Relaxed structures from a DFT study of Ru(chd)(CO)2 adsorbed on Ru(10-15)

They can include metastable forms and reference structures, such as a clean host or a free molecule. Learned potentials proposed many of the starting structures, and made any amorphous part.

A slab (C8H8O2Ru101), relaxed in rev-vdW-DF2 with the first 50 atoms held:
119
Lattice="14.2115 0 0 -6.4626 11.9131 0 0 0 25" pbc="T T F"
Ru 7.378 0.919 6
Ru 6.086 3.301 6
Ru 4.793 5.684 6
Ru 3.501 8.067 6
Ru 2.208 10.449 6
Ru 0.273 0.148 6.134
Ru -1.02 2.53 6.134
Ru -2.312 4.913 6.134
Ru -3.605 7.296 6.134
Ru -4.897 9.678 6.134
Ru 4.793 1.058 6.803
Ru 3.501 3.441 6.803
Ru 2.208 5.824 6.803
Ru 0.916 8.206 6.803
Ru -0.377 10.589 6.803
Ru 11.899 0.287 6.937
Ru 10.607 2.67 6.937
Ru 9.314 5.053 6.937
Ru 8.022 7.435 6.937
Ru 6.729 9.818 6.937
Ru 2.208 1.198 7.607
Ru 0.916 3.581 7.607
Ru -0.377 5.963 7.607
Ru -1.669 8.346 7.607
Ru -2.962 10.729 7.607
Ru 9.314 0.427 7.741
Ru 8.022 2.81 7.741
Ru 6.729 5.192 7.741
Ru 5.437 7.575 7.741
Ru 4.144 9.957 7.741
Ru -0.377 1.338 8.411
Ru -1.669 3.72 8.411
Ru -2.962 6.103 8.411
Ru -4.254 8.485 8.411
Ru -5.547 10.868 8.411
Ru 6.729 0.567 8.544
Ru 5.437 2.949 8.544
Ru 4.144 5.332 8.544
Ru 2.852 7.714 8.544
Ru 1.559 10.097 8.544
Ru 11.25 1.477 9.214
Ru 9.957 3.86 9.214
Ru 8.665 6.242 9.214
Ru 7.372 8.625 9.214
Ru 6.08 11.008 9.214
Ru 4.144 0.706 9.348
Ru 2.852 3.089 9.348
Ru 1.559 5.471 9.348
Ru 0.267 7.854 9.348
Ru -1.026 10.237 9.348
Ru 8.672 1.618 10.008
Ru 7.379 3.998 10.013
Ru 6.076 6.374 10.033
Ru 4.787 8.765 10.013
Ru 3.501 11.154 10.014
Ru 1.563 0.846 10.12
Ru 0.273 3.235 10.12
Ru -1.014 5.605 10.109
Ru -2.309 8 10.121
Ru -3.607 10.383 10.122
Ru 6.076 1.756 10.803
Ru 4.789 4.154 10.792
Ru 3.501 6.527 10.792
Ru 2.196 8.911 10.799
Ru 0.912 11.294 10.793
Ru 13.166 0.977 10.942
Ru 10.606 5.742 10.938
Ru 9.288 8.127 10.896
Ru 11.874 3.366 10.963
Ru 8.004 10.5 10.966
Ru 3.469 1.888 11.64
Ru 2.18 4.267 11.623
Ru 0.877 6.657 11.638
Ru -0.41 9.029 11.645
Ru 10.583 1.117 11.748
Ru 9.29 3.492 11.715
Ru 8.012 5.86 11.721
Ru 6.694 8.281 11.718
Ru 5.408 10.641 11.723
Ru -1.706 11.431 11.652
Ru 0.876 2.027 12.334
Ru -1.652 6.77 12.327
Ru -2.967 9.214 12.329
Ru -4.29 11.57 12.339
Ru -0.444 4.393 12.352
Ru 7.973 1.244 12.472
Ru 6.68 3.589 12.483
Ru 4.068 8.425 12.473
Ru 2.793 10.773 12.476
Ru 5.407 6.045 12.624
Ru 12.597 2.177 13.098
Ru 11.258 4.615 13.148
Ru 10.085 7.029 13.069
Ru 7.432 11.757 13.131
Ru 5.48 1.403 13.238
Ru 2.827 6.214 13.225
Ru 1.588 8.586 13.234
Ru 8.627 9.316 13.194
Ru 0.301 10.961 13.229
Ru 4.14 3.753 13.277
Ru 7.638 6.843 14.003
C 9.242 5.89 14.502
H 7.105 3.924 14.778
C 4.369 5.592 14.834
C 7.852 10.104 14.756
O 9.832 4.898 14.929
C 5.559 6.438 15.043
H 3.417 6.207 15.061
C 4.351 4.224 15.334
H 5.317 7.484 15.263
H 3.359 3.886 15.674
C 6.747 5.88 15.656
C 6.835 4.37 15.766
O 7.418 10.35 15.821
H 5.57 2.66 16.196
C 5.503 3.761 16.201
H 7.653 4.078 16.439
H 7.136 6.436 16.521
H 5.289 4.056 17.248

A slab (C8H8O2Ru101), relaxed in rev-vdW-DF2 with the first 50 atoms held:
119
Lattice="14.2115 0 0 -6.4626 11.9131 0 0 0 25" pbc="T T F"
Ru 7.378 0.919 6
Ru 6.086 3.301 6
Ru 4.793 5.684 6
Ru 3.501 8.067 6
Ru 2.208 10.449 6
Ru 0.273 0.148 6.134
Ru -1.02 2.53 6.134
Ru -2.312 4.913 6.134
Ru -3.605 7.296 6.134
Ru -4.897 9.678 6.134
Ru 4.793 1.058 6.803
Ru 3.501 3.441 6.803
Ru 2.208 5.824 6.803
Ru 0.916 8.206 6.803
Ru -0.377 10.589 6.803
Ru 11.899 0.287 6.937
Ru 10.607 2.67 6.937
Ru 9.314 5.053 6.937
Ru 8.022 7.435 6.937
Ru 6.729 9.818 6.937
Ru 2.208 1.198 7.607
Ru 0.916 3.581 7.607
Ru -0.377 5.963 7.607
Ru -1.669 8.346 7.607
Ru -2.962 10.729 7.607
Ru 9.314 0.427 7.741
Ru 8.022 2.81 7.741
Ru 6.729 5.192 7.741
Ru 5.437 7.575 7.741
Ru 4.144 9.957 7.741
Ru -0.377 1.338 8.411
Ru -1.669 3.72 8.411
Ru -2.962 6.103 8.411
Ru -4.254 8.485 8.411
Ru -5.547 10.868 8.411
Ru 6.729 0.567 8.544
Ru 5.437 2.949 8.544
Ru 4.144 5.332 8.544
Ru 2.852 7.714 8.544
Ru 1.559 10.097 8.544
Ru 11.25 1.477 9.214
Ru 9.957 3.86 9.214
Ru 8.665 6.242 9.214
Ru 7.372 8.625 9.214
Ru 6.08 11.008 9.214
Ru 4.144 0.706 9.348
Ru 2.852 3.089 9.348
Ru 1.559 5.471 9.348
Ru 0.267 7.854 9.348
Ru -1.026 10.237 9.348
Ru 8.672 1.619 10.013
Ru 7.38 3.994 10.006
Ru 6.08 6.375 10.002
Ru 4.785 8.759 9.993
Ru 3.509 11.147 10.018
Ru 1.563 0.854 10.12
Ru 0.276 3.234 10.119
Ru -1.015 5.623 10.125
Ru -2.306 7.997 10.118
Ru -3.607 10.383 10.127
Ru 6.085 1.758 10.793
Ru 4.786 4.134 10.798
Ru 3.49 6.525 10.805
Ru 2.191 8.903 10.796
Ru 0.904 11.293 10.799
Ru 11.879 3.368 10.936
Ru 9.306 8.131 10.95
Ru 7.997 10.517 10.931
Ru 13.17 0.989 10.956
Ru 10.582 5.749 10.958
Ru 0.904 6.653 11.649
Ru 10.591 1.111 11.719
Ru 3.465 1.895 11.657
Ru 9.299 3.491 11.739
Ru 2.177 4.285 11.674
Ru 8.001 5.861 11.708
Ru 6.746 8.228 11.683
Ru -0.4 9.029 11.663
Ru 5.419 10.641 11.736
Ru -1.71 11.411 11.654
Ru 0.898 2.044 12.325
Ru -0.419 4.418 12.336
Ru -2.971 9.158 12.338
Ru -4.293 11.592 12.335
Ru -1.744 6.783 12.352
Ru 7.968 1.238 12.475
Ru 6.683 3.622 12.468
Ru 5.409 5.97 12.454
Ru 4.115 8.436 12.537
Ru 2.781 10.786 12.482
Ru 12.61 2.237 13.139
Ru 11.31 4.566 13.096
Ru 9.949 6.962 13.143
Ru 8.74 9.364 13.093
Ru 5.479 1.429 13.229
Ru 4.198 3.787 13.238
Ru 1.563 8.598 13.234
Ru 0.3 10.968 13.236
Ru 7.326 11.709 13.176
Ru 2.914 6.193 13.292
Ru 6.164 9.23 14.113
C 7.724 8.118 14.376
C 4.69 7.953 14.458
H 3.999 11.088 14.52
O 8.282 7.116 14.812
C 12.769 0.997 14.992
H 10.635 1.482 15.047
O 4.114 7.115 15.138
H -1.018 2.03 15.165
C 7.274 11.885 15.33
C 4.383 11.304 15.548
H 0.546 0.27 15.589
C 11.362 0.829 15.56
C 6.8 10.613 15.867
C 5.429 10.286 15.952
H 3.502 11.214 16.202
H 7.521 10.024 16.438
H 11.416 1.186 16.608
H 5.134 9.522 16.673

A slab (C8H8O2Ru101), relaxed in rev-vdW-DF2 with the first 50 atoms held:
119
Lattice="14.2115 0 0 -6.4626 11.9131 0 0 0 25" pbc="T T F"
Ru 7.378 0.919 6
Ru 6.086 3.301 6
Ru 4.793 5.684 6
Ru 3.501 8.067 6
Ru 2.208 10.449 6
Ru 0.273 0.148 6.134
Ru -1.02 2.53 6.134
Ru -2.312 4.913 6.134
Ru -3.605 7.296 6.134
Ru -4.897 9.678 6.134
Ru 4.793 1.058 6.803
Ru 3.501 3.441 6.803
Ru 2.208 5.824 6.803
Ru 0.916 8.206 6.803
Ru -0.377 10.589 6.803
Ru 11.899 0.287 6.937
Ru 10.607 2.67 6.937
Ru 9.314 5.053 6.937
Ru 8.022 7.435 6.937
Ru 6.729 9.818 6.937
Ru 2.208 1.198 7.607
Ru 0.916 3.581 7.607
Ru -0.377 5.963 7.607
Ru -1.669 8.346 7.607
Ru -2.962 10.729 7.607
Ru 9.314 0.427 7.741
Ru 8.022 2.81 7.741
Ru 6.729 5.192 7.741
Ru 5.437 7.575 7.741
Ru 4.144 9.957 7.741
Ru -0.377 1.338 8.411
Ru -1.669 3.72 8.411
Ru -2.962 6.103 8.411
Ru -4.254 8.485 8.411
Ru -5.547 10.868 8.411
Ru 6.729 0.567 8.544
Ru 5.437 2.949 8.544
Ru 4.144 5.332 8.544
Ru 2.852 7.714 8.544
Ru 1.559 10.097 8.544
Ru 11.25 1.477 9.214
Ru 9.957 3.86 9.214
Ru 8.665 6.242 9.214
Ru 7.372 8.625 9.214
Ru 6.08 11.008 9.214
Ru 4.144 0.706 9.348
Ru 2.852 3.089 9.348
Ru 1.559 5.471 9.348
Ru 0.267 7.854 9.348
Ru -1.026 10.237 9.348
Ru 8.674 1.622 10.012
Ru 7.383 4.002 10.02
Ru 6.075 6.379 10.036
Ru 4.783 8.768 10.007
Ru 3.501 11.155 10.011
Ru 1.568 0.844 10.117
Ru 0.277 3.229 10.113
Ru -1.014 5.607 10.108
Ru -2.308 7.992 10.115
Ru -3.6 10.377 10.125
Ru 6.076 1.754 10.8
Ru 4.791 4.15 10.791
Ru 3.498 6.525 10.792
Ru 2.194 8.912 10.799
Ru 0.911 11.292 10.794
Ru 13.172 0.978 10.94
Ru 11.881 3.361 10.939
Ru 10.59 5.744 10.938
Ru 9.291 8.13 10.926
Ru 8.006 10.505 10.957
Ru 3.475 1.891 11.639
Ru 2.181 4.264 11.627
Ru 0.882 6.655 11.638
Ru -0.406 9.03 11.647
Ru 9.295 3.499 11.738
Ru 8.018 5.873 11.707
Ru 6.688 8.299 11.714
Ru 5.408 10.651 11.725
Ru -1.702 11.425 11.653
Ru 10.584 1.118 11.75
Ru 0.874 2.009 12.333
Ru -0.418 4.4 12.333
Ru -1.67 6.776 12.326
Ru -2.974 9.148 12.335
Ru -4.291 11.556 12.345
Ru 7.974 1.246 12.473
Ru 6.693 3.601 12.486
Ru 4.064 8.423 12.467
Ru 2.798 10.774 12.474
Ru 5.398 6.035 12.601
Ru 12.582 2.206 13.09
Ru 11.311 4.579 13.093
Ru 10.055 6.953 13.134
Ru 8.692 9.369 13.137
Ru 7.412 11.747 13.1
Ru 5.484 1.405 13.233
Ru 2.825 6.21 13.229
Ru 1.591 8.583 13.235
Ru 0.305 10.963 13.23
Ru 4.152 3.759 13.28
Ru 7.55 6.949 14.026
C 7.326 8.903 14.546
H 7.162 4.042 14.724
C 4.347 5.517 14.859
C 9.234 6.563 15.02
H 3.37 6.076 15.1
C 5.494 6.421 15.086
C 4.398 4.147 15.346
H 5.19 7.444 15.321
O 6.677 9.444 15.387
H 3.43 3.753 15.698
C 6.882 4.422 15.74
C 6.696 5.924 15.703
O 9.746 6.251 16.04
H 5.728 2.616 16.098
C 5.594 3.711 16.165
H 7.725 4.149 16.391
H 7.048 6.467 16.588
H 5.386 3.935 17.23

A slab (C8H8O2Ru101), relaxed in rev-vdW-DF2 with the first 50 atoms held:
119
Lattice="14.2115 0 0 -6.4626 11.9131 0 0 0 25" pbc="T T F"
Ru 7.378 0.919 6
Ru 6.086 3.301 6
Ru 4.793 5.684 6
Ru 3.501 8.067 6
Ru 2.208 10.449 6
Ru 0.273 0.148 6.134
Ru -1.02 2.53 6.134
Ru -2.312 4.913 6.134
Ru -3.605 7.296 6.134
Ru -4.897 9.678 6.134
Ru 4.793 1.058 6.803
Ru 3.501 3.441 6.803
Ru 2.208 5.824 6.803
Ru 0.916 8.206 6.803
Ru -0.377 10.589 6.803
Ru 11.899 0.287 6.937
Ru 10.607 2.67 6.937
Ru 9.314 5.053 6.937
Ru 8.022 7.435 6.937
Ru 6.729 9.818 6.937
Ru 2.208 1.198 7.607
Ru 0.916 3.581 7.607
Ru -0.377 5.963 7.607
Ru -1.669 8.346 7.607
Ru -2.962 10.729 7.607
Ru 9.314 0.427 7.741
Ru 8.022 2.81 7.741
Ru 6.729 5.192 7.741
Ru 5.437 7.575 7.741
Ru 4.144 9.957 7.741
Ru -0.377 1.338 8.411
Ru -1.669 3.72 8.411
Ru -2.962 6.103 8.411
Ru -4.254 8.485 8.411
Ru -5.547 10.868 8.411
Ru 6.729 0.567 8.544
Ru 5.437 2.949 8.544
Ru 4.144 5.332 8.544
Ru 2.852 7.714 8.544
Ru 1.559 10.097 8.544
Ru 11.25 1.477 9.214
Ru 9.957 3.86 9.214
Ru 8.665 6.242 9.214
Ru 7.372 8.625 9.214
Ru 6.08 11.008 9.214
Ru 4.144 0.706 9.348
Ru 2.852 3.089 9.348
Ru 1.559 5.471 9.348
Ru 0.267 7.854 9.348
Ru -1.026 10.237 9.348
Ru 8.671 1.622 10.009
Ru 7.382 4.001 10.008
Ru 6.086 6.387 10.014
Ru 4.785 8.766 9.982
Ru 3.499 11.148 10.008
Ru 1.571 0.847 10.133
Ru 0.28 3.23 10.122
Ru -1.013 5.614 10.121
Ru -2.303 7.995 10.121
Ru -3.603 10.374 10.115
Ru 6.081 1.76 10.794
Ru 4.784 4.135 10.799
Ru 3.488 6.523 10.809
Ru 2.187 8.906 10.789
Ru 0.906 11.296 10.8
Ru 11.88 3.358 10.943
Ru 10.593 5.744 10.944
Ru 9.299 8.142 10.945
Ru 8.001 10.508 10.938
Ru 13.175 0.973 10.961
Ru 10.577 1.125 11.722
Ru 3.468 1.892 11.656
Ru 9.294 3.497 11.741
Ru 2.182 4.287 11.673
Ru 7.999 5.874 11.728
Ru 0.897 6.648 11.654
Ru 6.729 8.235 11.687
Ru -0.396 9.029 11.656
Ru 5.407 10.659 11.744
Ru -1.701 11.414 11.652
Ru 0.876 2.031 12.345
Ru -0.425 4.382 12.341
Ru -1.716 6.778 12.338
Ru -2.948 9.159 12.321
Ru -4.267 11.547 12.331
Ru 7.969 1.244 12.474
Ru 6.682 3.634 12.469
Ru 5.416 5.984 12.465
Ru 4.096 8.433 12.531
Ru 2.773 10.791 12.47
Ru 12.562 2.21 13.109
Ru 11.286 4.587 13.097
Ru 9.997 6.956 13.098
Ru 7.409 11.728 13.12
Ru 5.48 1.435 13.23
Ru 4.199 3.79 13.236
Ru 1.552 8.606 13.234
Ru 8.727 9.311 13.166
Ru 0.301 10.97 13.238
Ru 2.909 6.189 13.295
Ru 6.074 9.272 14.051
C 4.617 7.972 14.434
C 5.878 11.208 14.428
O 11.778 0.076 15.144
O 4.088 7.119 15.141
H 9.503 7.336 15.103
C 8.852 8.261 15.056
C -4.736 9.537 15.234
H -3.644 9.55 15.265
H -5.767 11.458 15.306
H 7.051 7.05 15.354
C 7.444 8.068 15.418
C -5.44 10.648 16
C 6.767 9.057 16.172
H 5.879 8.744 16.729
H -4.71 11.14 16.665
C 7.569 10.162 16.817
H 6.923 11.014 17.078
H 7.939 9.752 17.778

A slab (C8H8O2Ru101), relaxed in rev-vdW-DF2 with the first 50 atoms held:
119
Lattice="14.2115 0 0 -6.4626 11.9131 0 0 0 25" pbc="T T F"
Ru 7.378 0.919 6
Ru 6.086 3.301 6
Ru 4.793 5.684 6
Ru 3.501 8.067 6
Ru 2.208 10.449 6
Ru 0.273 0.148 6.134
Ru -1.02 2.53 6.134
Ru -2.312 4.913 6.134
Ru -3.605 7.296 6.134
Ru -4.897 9.678 6.134
Ru 4.793 1.058 6.803
Ru 3.501 3.441 6.803
Ru 2.208 5.824 6.803
Ru 0.916 8.206 6.803
Ru -0.377 10.589 6.803
Ru 11.899 0.287 6.937
Ru 10.607 2.67 6.937
Ru 9.314 5.053 6.937
Ru 8.022 7.435 6.937
Ru 6.729 9.818 6.937
Ru 2.208 1.198 7.607
Ru 0.916 3.581 7.607
Ru -0.377 5.963 7.607
Ru -1.669 8.346 7.607
Ru -2.962 10.729 7.607
Ru 9.314 0.427 7.741
Ru 8.022 2.81 7.741
Ru 6.729 5.192 7.741
Ru 5.437 7.575 7.741
Ru 4.144 9.957 7.741
Ru -0.377 1.338 8.411
Ru -1.669 3.72 8.411
Ru -2.962 6.103 8.411
Ru -4.254 8.485 8.411
Ru -5.547 10.868 8.411
Ru 6.729 0.567 8.544
Ru 5.437 2.949 8.544
Ru 4.144 5.332 8.544
Ru 2.852 7.714 8.544
Ru 1.559 10.097 8.544
Ru 11.25 1.477 9.214
Ru 9.957 3.86 9.214
Ru 8.665 6.242 9.214
Ru 7.372 8.625 9.214
Ru 6.08 11.008 9.214
Ru 4.144 0.706 9.348
Ru 2.852 3.089 9.348
Ru 1.559 5.471 9.348
Ru 0.267 7.854 9.348
Ru -1.026 10.237 9.348
Ru 8.672 1.62 10.008
Ru 7.381 4 10.011
Ru 6.08 6.379 10.005
Ru 4.784 8.765 9.981
Ru 3.511 11.15 10.018
Ru 1.565 0.85 10.115
Ru 0.269 3.237 10.112
Ru -1.013 5.619 10.12
Ru -2.31 8.005 10.124
Ru -3.608 10.386 10.131
Ru 6.082 1.758 10.795
Ru 4.79 4.133 10.798
Ru 3.486 6.51 10.789
Ru 2.205 8.904 10.809
Ru 0.899 11.29 10.799
Ru 13.183 0.975 10.947
Ru 11.883 3.365 10.942
Ru 10.585 5.748 10.94
Ru 8.01 10.506 10.945
Ru 9.291 8.132 10.953
Ru 3.474 1.881 11.647
Ru 10.598 1.133 11.724
Ru 9.295 3.494 11.739
Ru 2.18 4.277 11.654
Ru 8.004 5.869 11.726
Ru 0.89 6.66 11.65
Ru 6.712 8.237 11.723
Ru -0.393 9.028 11.668
Ru 5.428 10.671 11.716
Ru -1.697 11.404 11.656
Ru 0.895 2.056 12.318
Ru -0.422 4.406 12.337
Ru -1.726 6.789 12.338
Ru -3.005 9.168 12.349
Ru -4.305 11.589 12.349
Ru 7.969 1.246 12.468
Ru 6.677 3.624 12.475
Ru 5.385 5.97 12.469
Ru 4.138 8.373 12.538
Ru 2.791 10.818 12.469
Ru 11.271 4.592 13.091
Ru 10.002 6.953 13.099
Ru 8.681 9.332 13.132
Ru 5.484 1.425 13.23
Ru 12.623 2.252 13.151
Ru 4.188 3.798 13.234
Ru 2.89 6.138 13.232
Ru 0.293 10.982 13.236
Ru 7.411 11.762 13.169
Ru 1.597 8.587 13.287
Ru 5.858 9.714 14.049
H 10.426 0.101 14.392
C 7.37 8.406 14.374
C 3.986 9.059 14.411
C 13.424 1.142 15.12
O 2.98 9.052 15.118
C 12.302 2.066 15.245
O 7.422 7.577 15.236
H 0.211 1.536 15.327
C 6.774 11.631 15.416
C 10.726 0.087 15.466
H 10.164 2.174 15.567
H -1.618 3.056 15.625
C 5.46 11.086 15.667
C 11.018 1.538 15.852
H 7.62 11.145 15.909
H 3.396 11.613 16.019
H 5.394 10.403 16.524
H 11.117 1.615 16.954
